Relaxed structures from a DFT study of a Si dangling bond (backed by three N) near the interface of SiO2 on Si3N4

They can include metastable forms and reference structures, such as a clean host or a free molecule. Learned potentials proposed many of the starting structures, and made any amorphous part.

A reaction's end (H11N81O75Si97), relaxed in r2SCAN:
264
Lattice="11.3 0 0 0 11.3 0 0.0291 0.0511 25.4063" pbc="T T T"
O 6.301 10.145 0.132
Si 6.871 8.625 0.237
N 1.794 6.468 0.33
Si 3.213 9.732 0.301
O 10.506 10.588 0.311
O 8.996 5.902 0.364
N 10.718 7.863 0.419
Si 9.63 2.252 0.676
O 4.991 5.928 0.786
N 4.186 8.367 0.807
O 11.085 2.945 0.924
N 1.672 9.268 0.865
Si 1.154 2.012 1.046
Si 6.123 4.805 1.077
N 3.775 11.148 1.082
N 8.303 3.1 1.28
Si 3.479 3.827 1.312
Si 5.508 10.915 1.276
Si 10.01 6.617 1.404
N 6.265 1.043 1.608
O 2.559 2.535 1.659
N 5.088 3.516 1.717
N 9.261 0.867 1.816
N 6.63 7.967 1.824
Si 10.62 11.125 1.875
N 11.205 5.505 1.992
Si 1.527 6.128 1.951
Si 7.775 1.598 2.066
N 0.676 0.88 2.208
N 2.717 4.959 2.325
N 7.11 5.285 2.425
Si 5.031 8.416 2.368
Si 1.303 9.189 2.564
Si 5.518 2.16 2.719
Si 8.038 3.895 2.792
N 10.98 9.768 2.845
N 5.207 10.056 2.795
Si 7.398 6.928 2.948
N 9.154 7.108 2.897
H 10.267 9.051 2.941
Si 3.756 11.018 2.879
N 1.479 7.539 3.063
N 7.077 2.55 3.404
Si 10.982 4.612 3.445
H 3.631 6.88 3.464
N 2.383 10.179 3.503
N 4.306 1.265 3.627
N 0.881 3.421 3.733
N 9.493 3.843 3.727
N 4.408 7.484 3.684
Si 0.708 1.69 3.823
Si 2.387 4.237 3.84
H 9.719 1.844 4.079
N 10.465 1.273 4.443
Si 9.663 6.716 4.536
N 11.167 5.991 4.636
N 6.832 7.375 4.58
N 2.423 5.664 4.723
Si 1.349 6.915 4.711
N 1.957 1.135 4.9
N 3.439 3.518 4.983
Si 3.525 1.855 5.103
N 8.447 5.546 5.119
Si 1.893 10.707 5.091
H 7.409 2.453 5.198
Si 5.248 7.205 5.155
Si 9.033 4.006 5.448
N 0.328 10.394 5.667
Si 10.283 0.299 5.776
Si 7.791 6.837 5.925
N 9.272 7.772 5.852
N 8.062 2.697 5.953
Si 3.316 4.979 5.95
N 4.874 5.659 6.019
N 1.86 7.697 6.198
N 3.077 10.138 6.229
N 8.919 10.675 6.274
H 10.866 4.969 6.362
H 5.554 10.67 6.412
N 10.188 4.269 6.642
N 5.071 8.269 6.554
N 4.176 1.528 6.683
Si 3.362 8.52 6.789
Si 9.294 9.077 6.901
Si 4.284 11.125 6.967
N 10.746 0.845 7.305
N 2.281 5.159 7.361
Si 5.796 5.263 7.435
N 7.009 6.545 7.403
Si 0.362 10.627 7.374
Si 7.47 2.476 7.545
N 6.066 3.535 7.649
Si 1.837 6.79 7.72
N 7.696 9.156 7.747
Si 7.982 10.89 7.751
N 6.795 0.861 7.917
Si 6.334 8.128 7.862
N 10.757 9.285 7.959
Si 4.68 2.541 8.088
N 1.635 0.191 8.152
Si 10.261 3.77 8.237
N 0.593 3.141 8.289
N 3.168 7.684 8.317
Si 0.534 1.475 8.417
N 8.93 2.698 8.496
Si 1.966 4.052 8.621
N 4.218 10.834 8.696
N 3.271 3.078 8.882
N 4.902 5.536 8.852
N 0.59 6.961 8.916
Si 5.664 0.361 9.239
N 8.878 11.165 9.193
Si 0.229 8.606 9.317
Si 4.296 7.013 9.441
Si 2.597 10.951 9.444
N 5.612 8.145 9.469
Si 9.399 1.464 9.6
N 10.236 4.83 9.586
H 5.287 4.989 9.614
N 5.101 1.851 9.714
H 9.338 5.246 9.819
N 1.688 9.539 9.887
N 11.085 1.258 9.978
Si 0.261 5.751 10.128
N 1.712 4.834 10.152
N 6.468 10.64 10.301
Si 3.57 2.288 10.421
N 2.415 0.984 10.676
Si 8.051 11.173 10.682
N 10.93 8.589 10.917
Si 5.859 9.137 10.851
N 8.43 1.578 10.992
N 3.855 6.498 11.036
Si 0.648 0.855 11.381
Si 2.926 5.022 11.352
Si 1.144 9.198 11.481
Si 9.638 7.551 11.584
N 3.666 3.476 11.712
N 11.171 6.164 11.864
N 4.447 9.19 11.911
O 7.006 8.745 11.964
H 10.734 5.305 12.21
N 8.701 10.752 12.238
Si 3.767 7.646 12.318
N 0.932 10.671 12.289
N 2.026 8.001 12.402
Si 9.075 1.165 12.501
N 10.779 1.603 12.604
O 2.235 5.408 12.794
O 5.602 4.755 12.927
Si 1.182 6.63 12.974
Si 7.433 9.943 13.02
N 6.083 11.077 13.041
Si 4.533 3.547 13.255
N 9.586 8.137 13.266
Si 4.604 10.26 13.32
H 10.239 8.891 13.46
O 3.252 11.143 13.531
O 5.417 2.258 13.602
O 8.047 1.633 13.695
N 4.646 7.063 13.756
Si 1.693 10.75 13.809
Si 6.006 5.973 13.918
O 7.445 6.764 13.932
Si 6.507 1.152 13.972
Si 0.114 1.888 14.143
O 1.202 3.077 14.177
O 0.835 6.874 14.542
Si 8.435 7.959 14.506
O 0.901 0.561 14.642
O 3.604 3.753 14.617
O 1.527 9.42 14.683
N 7.571 9.455 14.667
N 4.841 9.56 14.904
O 10.269 2.217 15.213
Si 4.516 7.931 15.249
O 6.167 5.16 15.327
Si 2.252 3.29 15.414
O 6.383 0.54 15.487
Si 1.532 8.025 15.482
Si 6.285 10.196 15.643
O 3.051 7.628 15.849
O 9.161 7.789 15.945
O 2.434 1.87 16.233
O 5.635 7.415 16.332
O 1.525 4.356 16.453
Si 6.337 5.984 16.707
Si 10.245 2.006 16.81
O 10.513 5.792 16.813
O 0.812 8.244 16.899
O 8.752 1.554 17.154
Si 9.321 6.807 17.213
O 0.09 0.973 17.267
O 7.842 6.117 17.3
O 6.157 9.962 17.254
Si 1.698 0.903 17.367
Si 0.215 4.67 17.406
O 1.974 10.58 17.482
O 10.582 3.372 17.574
O 5.493 5.16 17.77
Si 1.218 9.266 18.108
O 4.694 2.805 18.356
Si 7.979 1.792 18.544
O 7.29 3.26 18.591
O 9.681 7.517 18.642
Si 5.835 10.777 18.624
O 6.837 0.71 18.714
O 2.268 1.59 18.724
Si 5.813 3.919 18.738
O 11.094 9.725 18.738
O 4.379 0.172 18.755
O 0.604 5.127 18.894
Si 3.836 1.659 19.119
O 2.095 8.41 19.2
Si 9.981 8.851 19.536
O 9.065 1.493 19.697
O 8.559 9.577 19.765
O 6.03 9.847 19.943
O 5.736 4.605 20.193
O 3.837 6.559 20.201
Si 0.742 4.981 20.497
Si 2.511 7.473 20.479
O 3.938 2.127 20.661
O 1.841 3.814 20.712
O 1.32 6.447 20.939
Si 7.374 9.845 20.856
O 10.607 8.741 21.043
Si 4.836 5.611 21.084
Si 8.976 0.992 21.233
O 10.655 4.551 21.281
Si 3.134 3.247 21.503
O 7.673 11.328 21.491
O 10.247 0.065 21.599
O 2.899 8.456 21.719
O 8.957 2.412 22.019
O 3.981 4.552 21.975
O 5.793 6.538 21.974
O 7.28 8.711 22.011
Si 10.843 9.956 22.125
Si 10.041 3.552 22.448
O 1.123 10.261 22.353
O 2.658 2.449 22.8
Si 6.813 7.403 22.872
O 11.28 2.671 22.978
Si 2.193 9.206 22.955
O 8.094 6.484 23.272
O 10.131 9.459 23.485
Si 1.401 2.925 23.666
O 9.334 4.325 23.691
O 1.444 4.608 23.735
O 1.275 8.145 23.778
O 3.673 6.546 23.992
O 3.222 9.83 24.055
Si 8.33 5.36 24.432
N 6.11 7.785 24.388
Si 2.536 5.499 24.562
H 9.534 1.815 24.712
O 1.496 1.864 24.892
O 6.914 4.767 25.011
Si 4.699 7.168 25.124
Si 9.961 9.267 25.076
O 3.355 4.234 25.169
O 8.442 8.886 25.343
Si 1.073 7.988 25.37

A reaction's end (H11N81O75Si97), relaxed in r2SCAN:
264
Lattice="11.3 0 0 0 11.3 0 0.0291 0.0511 25.4063" pbc="T T T"
O 6.3 10.148 0.132
Si 6.869 8.627 0.235
N 1.793 6.471 0.334
Si 3.211 9.734 0.301
O 10.504 10.59 0.312
O 8.998 5.901 0.362
N 10.716 7.866 0.418
Si 9.629 2.256 0.678
O 4.991 5.929 0.785
N 4.185 8.369 0.807
O 11.083 2.948 0.926
N 1.671 9.27 0.867
Si 1.152 2.016 1.047
Si 6.122 4.806 1.076
N 3.774 11.151 1.082
N 8.302 3.103 1.283
Si 3.477 3.831 1.316
Si 5.508 10.918 1.276
Si 10.009 6.618 1.402
N 6.265 1.046 1.61
O 2.556 2.539 1.661
N 5.087 3.518 1.718
N 9.26 0.87 1.817
N 6.628 7.969 1.822
Si 10.619 11.127 1.875
N 11.204 5.507 1.993
Si 1.526 6.132 1.956
Si 7.774 1.6 2.069
N 0.676 0.883 2.208
N 2.716 4.964 2.33
N 7.108 5.288 2.425
Si 5.029 8.419 2.367
Si 1.302 9.192 2.566
Si 5.517 2.163 2.72
Si 8.036 3.898 2.796
N 10.979 9.771 2.846
N 5.205 10.059 2.794
Si 7.395 6.93 2.947
N 9.151 7.111 2.894
H 10.266 9.054 2.941
Si 3.755 11.022 2.879
N 1.476 7.542 3.068
N 7.075 2.552 3.408
Si 10.981 4.614 3.446
H 3.623 6.889 3.465
N 2.382 10.182 3.504
N 4.305 1.269 3.628
N 0.88 3.424 3.735
N 9.492 3.845 3.73
N 4.405 7.487 3.683
Si 0.708 1.693 3.824
Si 2.385 4.242 3.845
H 9.722 1.857 4.082
N 10.464 1.276 4.441
Si 9.659 6.718 4.532
N 11.163 5.993 4.636
N 6.827 7.38 4.579
N 2.418 5.668 4.73
Si 1.343 6.918 4.719
N 1.957 1.138 4.901
N 3.435 3.522 4.99
Si 3.523 1.859 5.104
N 8.441 5.549 5.113
Si 1.892 10.71 5.091
H 7.413 2.454 5.204
Si 5.243 7.207 5.155
Si 9.032 4.013 5.451
N 0.326 10.4 5.666
Si 10.281 0.303 5.775
N 9.269 7.774 5.848
Si 7.787 6.84 5.922
N 8.066 2.701 5.958
Si 3.309 4.984 5.96
N 4.87 5.662 6.019
N 1.85 7.697 6.21
N 3.074 10.138 6.231
N 8.918 10.676 6.272
H 10.861 4.984 6.363
H 5.555 10.671 6.405
N 10.18 4.287 6.647
N 5.065 8.271 6.555
N 4.176 1.529 6.683
Si 3.353 8.518 6.795
Si 9.295 9.078 6.895
Si 4.286 11.124 6.962
N 10.74 0.848 7.306
N 2.279 5.163 7.372
Si 5.795 5.266 7.433
N 7.007 6.549 7.4
Si 0.361 10.634 7.373
Si 7.471 2.481 7.549
N 6.065 3.537 7.648
Si 1.825 6.788 7.74
N 7.698 9.156 7.75
Si 7.985 10.892 7.751
N 6.8 0.863 7.917
Si 6.33 8.131 7.856
N 10.762 9.283 7.952
N 1.635 0.2 8.147
Si 4.676 2.544 8.087
Si 10.255 3.788 8.242
N 0.589 3.151 8.273
N 3.165 7.684 8.324
Si 0.533 1.487 8.409
N 8.929 2.708 8.507
Si 1.959 4.057 8.633
N 4.222 10.835 8.692
N 3.269 3.083 8.885
N 4.904 5.537 8.851
N 0.581 6.946 8.945
Si 5.667 0.365 9.237
N 8.882 11.165 9.192
Si 0.239 8.602 9.304
Si 4.295 7.011 9.443
Si 2.6 10.959 9.435
N 5.616 8.142 9.468
Si 9.406 1.464 9.598
N 10.221 4.85 9.589
H 5.273 4.977 9.611
N 5.102 1.854 9.711
N 1.697 9.54 9.873
N 11.091 1.265 9.974
H 9.364 4.836 10.123
N 1.707 4.823 10.169
Si 0.244 5.733 10.208
N 6.47 10.644 10.301
Si 3.573 2.291 10.421
N 2.42 0.985 10.673
Si 8.056 11.175 10.682
Si 5.864 9.137 10.847
N 10.9 8.685 10.894
N 8.438 1.578 10.992
N 3.859 6.493 11.037
H 8.792 7.046 11.049
Si 0.653 0.859 11.379
Si 2.925 5.018 11.356
Si 1.172 9.21 11.471
N 3.675 3.475 11.715
N 11.162 6.248 11.843
Si 9.971 7.54 11.773
O 7.037 8.739 11.936
N 4.461 9.182 11.914
N 8.707 10.751 12.239
Si 3.761 7.641 12.32
N 0.948 10.675 12.285
N 2.032 8.009 12.407
Si 9.084 1.166 12.502
N 10.785 1.596 12.603
O 2.229 5.409 12.786
O 5.618 4.746 12.927
Si 1.147 6.608 12.941
Si 7.434 9.939 13.008
N 6.087 11.069 13.039
Si 4.539 3.543 13.256
N 9.621 8.165 13.329
Si 4.606 10.254 13.319
H 10.187 8.987 13.52
O 3.26 11.141 13.534
O 5.422 2.25 13.602
O 8.052 1.629 13.695
N 4.659 7.056 13.754
Si 1.699 10.749 13.811
Si 6.016 5.968 13.913
O 7.467 6.755 13.901
Si 6.513 1.146 13.97
Si 0.123 1.893 14.138
O 1.222 3.068 14.171
O 0.833 6.873 14.522
Si 8.421 7.948 14.529
O 0.903 0.559 14.64
O 3.617 3.753 14.621
O 1.527 9.422 14.687
N 7.57 9.445 14.657
N 4.844 9.551 14.903
O 10.279 2.223 15.21
Si 4.519 7.921 15.247
O 6.198 5.162 15.322
Si 2.26 3.289 15.413
O 6.388 0.532 15.484
Si 1.532 8.013 15.463
Si 6.284 10.19 15.64
O 3.052 7.618 15.839
O 9.125 7.775 15.972
O 2.438 1.869 16.236
O 5.642 7.407 16.329
O 1.527 4.355 16.448
Si 6.337 5.974 16.712
Si 10.251 2.004 16.806
O 10.504 5.783 16.817
O 0.815 8.23 16.887
O 8.755 1.556 17.146
Si 9.31 6.787 17.236
O 0.09 0.963 17.262
O 7.831 6.099 17.333
O 6.161 9.953 17.25
Si 1.697 0.895 17.363
Si 0.218 4.667 17.403
O 1.974 10.571 17.473
O 10.592 3.364 17.578
O 5.472 5.141 17.752
Si 1.218 9.254 18.095
O 4.688 2.793 18.359
Si 7.979 1.79 18.535
O 7.283 3.255 18.581
Si 5.838 10.77 18.62
O 6.84 0.703 18.702
O 2.265 1.574 18.726
Si 5.805 3.911 18.731
O 9.681 7.501 18.659
O 11.093 9.71 18.726
O 4.381 0.162 18.754
O 0.609 5.127 18.89
Si 3.832 1.646 19.122
O 2.094 8.403 19.193
Si 9.986 8.844 19.538
O 9.062 1.494 19.691
O 8.564 9.573 19.765
O 6.035 9.841 19.939
O 5.737 4.61 20.181
O 3.838 6.56 20.2
Si 0.744 4.979 20.493
Si 2.51 7.472 20.476
O 3.933 2.117 20.663
O 1.843 3.811 20.71
O 1.32 6.444 20.938
Si 7.378 9.842 20.854
O 10.616 8.743 21.044
Si 4.837 5.61 21.079
Si 8.976 0.992 21.227
O 10.656 4.55 21.276
Si 3.135 3.244 21.501
O 7.674 11.327 21.486
O 10.249 0.066 21.593
O 2.893 8.458 21.715
O 8.958 2.412 22.014
O 3.986 4.546 21.968
O 5.794 6.535 21.971
O 7.28 8.711 22.01
Si 10.845 9.96 22.125
Si 10.041 3.552 22.445
O 1.124 10.267 22.357
O 2.658 2.453 22.803
Si 6.812 7.402 22.871
O 11.28 2.673 22.977
Si 2.192 9.207 22.955
O 8.093 6.485 23.273
O 10.129 9.465 23.483
Si 1.4 2.928 23.666
O 9.331 4.325 23.686
O 1.443 4.612 23.735
O 1.274 8.146 23.779
O 3.671 6.547 23.992
O 3.221 9.83 24.055
Si 8.33 5.36 24.43
N 6.107 7.787 24.386
Si 2.533 5.502 24.565
H 9.532 1.821 24.713
O 1.495 1.869 24.893
O 6.914 4.767 25.01
Si 4.697 7.17 25.124
Si 9.959 9.27 25.074
O 3.352 4.237 25.173
O 8.44 8.886 25.34
Si 1.072 7.99 25.371

A reaction's end (H11N81O75Si97), relaxed in r2SCAN:
264
Lattice="11.3 0 0 0 11.3 0 0.0291 0.0511 25.4063" pbc="T T T"
O 6.3 10.146 0.133
Si 6.868 8.626 0.238
N 1.794 6.471 0.335
Si 3.209 9.733 0.301
O 10.503 10.589 0.312
O 8.997 5.897 0.364
N 10.716 7.864 0.42
Si 9.627 2.254 0.675
O 4.988 5.93 0.787
N 4.183 8.368 0.809
O 11.08 2.948 0.927
N 1.669 9.268 0.867
Si 1.15 2.017 1.047
Si 6.12 4.806 1.075
N 3.771 11.15 1.081
N 8.297 3.1 1.277
Si 3.474 3.832 1.317
Si 5.505 10.916 1.275
Si 10.008 6.616 1.403
N 6.261 1.045 1.608
O 2.553 2.54 1.662
N 5.084 3.518 1.718
N 9.258 0.869 1.817
N 6.626 7.969 1.826
Si 10.617 11.126 1.874
N 11.205 5.507 1.992
Si 1.526 6.133 1.957
Si 7.771 1.598 2.065
N 0.673 0.883 2.208
N 2.716 4.964 2.334
N 7.106 5.286 2.424
Si 5.027 8.419 2.37
Si 1.3 9.19 2.565
Si 5.514 2.163 2.718
Si 8.034 3.896 2.789
N 10.977 9.77 2.845
N 5.203 10.059 2.795
Si 7.393 6.928 2.948
N 9.15 7.106 2.897
H 10.264 9.053 2.939
Si 3.752 11.022 2.877
N 1.474 7.542 3.07
N 7.072 2.552 3.402
Si 10.98 4.613 3.443
H 3.625 6.884 3.466
N 2.38 10.181 3.5
N 4.301 1.27 3.626
N 0.879 3.424 3.735
N 9.49 3.844 3.721
N 4.403 7.487 3.687
Si 0.706 1.693 3.822
Si 2.383 4.243 3.848
H 9.713 1.84 4.07
N 10.461 1.275 4.44
Si 9.658 6.712 4.535
N 11.162 5.991 4.636
N 6.827 7.37 4.582
N 2.417 5.669 4.733
Si 1.34 6.918 4.721
N 1.953 1.135 4.901
N 3.429 3.521 4.996
Si 3.52 1.858 5.103
N 8.446 5.541 5.122
Si 1.891 10.707 5.087
H 7.404 2.451 5.196
Si 5.242 7.203 5.158
Si 9.034 3.999 5.443
N 0.324 10.393 5.66
Si 10.278 0.3 5.771
N 8.061 2.692 5.948
Si 7.787 6.831 5.925
N 9.268 7.77 5.851
Si 3.303 4.985 5.965
N 4.864 5.66 6.024
N 1.846 7.696 6.215
N 3.072 10.135 6.227
H 10.88 4.946 6.345
N 8.917 10.675 6.274
H 5.555 10.666 6.403
N 10.2 4.249 6.626
N 5.065 8.268 6.557
N 4.176 1.525 6.679
Si 3.354 8.516 6.794
Si 9.285 9.075 6.893
Si 4.285 11.121 6.956
N 10.744 0.843 7.3
N 2.268 5.166 7.376
Si 5.793 5.263 7.436
N 7.006 6.544 7.401
Si 0.362 10.633 7.362
Si 7.471 2.476 7.541
N 6.066 3.534 7.643
Si 1.824 6.792 7.748
N 7.696 9.156 7.75
Si 7.983 10.89 7.754
N 6.797 0.858 7.916
Si 6.332 8.125 7.862
N 10.757 9.292 7.957
N 1.632 0.188 8.149
Si 4.678 2.543 8.083
Si 10.265 3.774 8.231
N 0.597 3.135 8.28
N 3.164 7.689 8.328
Si 0.532 1.476 8.411
N 8.931 2.696 8.489
Si 1.96 4.054 8.635
N 4.216 10.833 8.687
N 3.273 3.082 8.877
N 4.901 5.536 8.852
N 0.592 6.964 8.97
Si 5.659 0.362 9.232
N 8.877 11.166 9.201
Si 0.253 8.605 9.282
Si 4.297 7.011 9.446
Si 2.605 10.962 9.434
N 5.615 8.144 9.467
Si 9.399 1.473 9.601
N 10.244 4.825 9.57
H 5.283 4.988 9.615
N 5.103 1.852 9.707
H 9.338 5.16 9.884
N 1.684 9.542 9.884
N 11.085 1.249 9.975
N 1.712 4.817 10.165
Si 0.246 5.723 10.216
N 6.459 10.644 10.298
Si 3.578 2.299 10.418
N 2.421 0.99 10.667
Si 8.028 11.198 10.68
N 10.855 8.711 10.925
Si 5.874 9.129 10.851
N 8.428 1.591 10.994
N 3.856 6.497 11.037
H 10.292 9.566 11.007
Si 0.665 0.879 11.377
Si 2.921 5.022 11.362
Si 1.223 9.215 11.501
N 3.674 3.475 11.715
Si 9.684 7.297 11.694
N 11.208 6.282 11.807
O 7.038 8.741 11.944
N 4.467 9.18 11.91
N 8.733 10.744 12.208
Si 3.775 7.637 12.327
N 0.951 10.684 12.281
N 2.049 8.023 12.422
Si 9.095 1.172 12.494
N 10.794 1.606 12.597
O 2.241 5.427 12.794
O 5.612 4.748 12.931
Si 1.139 6.62 12.93
Si 7.467 9.927 13.01
N 6.113 11.064 13.032
Si 4.544 3.539 13.254
N 9.598 8.075 13.297
Si 4.627 10.251 13.315
H 10.335 8.729 13.541
O 3.271 11.133 13.522
O 5.434 2.246 13.585
O 8.068 1.613 13.693
N 4.652 7.056 13.76
Si 1.708 10.758 13.814
Si 6.006 5.963 13.927
Si 6.524 1.143 13.965
O 7.433 6.767 13.955
Si 0.127 1.907 14.136
O 1.221 3.086 14.174
O 0.829 6.893 14.514
Si 8.438 7.944 14.529
O 0.917 0.578 14.629
O 3.622 3.74 14.62
O 1.515 9.436 14.689
N 7.595 9.455 14.661
N 4.862 9.554 14.898
O 10.28 2.221 15.207
Si 4.522 7.928 15.249
O 6.163 5.15 15.337
Si 2.264 3.293 15.415
O 6.394 0.537 15.48
Si 1.529 8.023 15.462
Si 6.303 10.193 15.636
O 3.051 7.64 15.838
O 9.146 7.796 15.978
O 2.438 1.872 16.238
O 5.634 7.409 16.337
O 1.537 4.361 16.452
Si 6.335 5.977 16.714
Si 10.254 2.006 16.804
O 10.512 5.788 16.818
O 0.815 8.236 16.887
O 8.758 1.563 17.148
Si 9.318 6.795 17.23
O 6.17 9.959 17.247
O 0.092 0.964 17.259
O 7.838 6.104 17.313
Si 1.7 0.898 17.366
Si 0.224 4.671 17.403
O 1.976 10.574 17.478
O 10.6 3.366 17.573
O 5.485 5.156 17.777
Si 1.219 9.255 18.098
O 4.694 2.801 18.363
Si 7.984 1.793 18.538
O 7.289 3.259 18.592
Si 5.843 10.774 18.616
O 4.386 0.168 18.75
O 6.845 0.707 18.704
O 2.269 1.579 18.727
Si 5.812 3.916 18.743
O 9.683 7.498 18.662
O 11.095 9.71 18.732
O 0.613 5.126 18.892
Si 3.837 1.651 19.121
O 2.095 8.401 19.194
Si 9.986 8.842 19.539
O 9.068 1.492 19.693
O 8.565 9.571 19.768
O 6.036 9.844 19.936
O 5.739 4.602 20.198
O 3.839 6.556 20.204
Si 0.744 4.979 20.494
Si 2.511 7.47 20.476
O 3.935 2.118 20.665
O 1.841 3.809 20.714
O 1.321 6.443 20.941
Si 7.377 9.842 20.853
O 10.615 8.741 21.046
Si 4.836 5.608 21.087
Si 8.977 0.991 21.229
O 10.655 4.55 21.277
Si 3.134 3.242 21.504
O 7.674 11.327 21.487
O 10.248 0.065 21.598
O 2.893 8.457 21.716
O 8.957 2.411 22.015
O 3.981 4.546 21.975
O 5.791 6.535 21.979
O 7.276 8.712 22.011
Si 10.844 9.958 22.126
Si 10.039 3.551 22.444
O 1.122 10.264 22.361
O 2.656 2.45 22.804
Si 6.811 7.404 22.873
O 11.278 2.672 22.979
Si 2.191 9.204 22.955
O 8.094 6.488 23.276
O 10.127 9.461 23.485
Si 1.398 2.927 23.666
O 9.329 4.324 23.687
O 1.441 4.611 23.737
O 1.273 8.143 23.779
O 3.67 6.547 23.994
O 3.221 9.826 24.056
Si 8.328 5.36 24.431
N 6.107 7.787 24.39
Si 2.533 5.501 24.565
H 9.534 1.817 24.711
O 1.492 1.868 24.893
O 6.911 4.769 25.01
Si 4.695 7.17 25.125
Si 9.958 9.268 25.076
O 3.351 4.238 25.174
O 8.44 8.885 25.347
Si 1.071 7.988 25.371
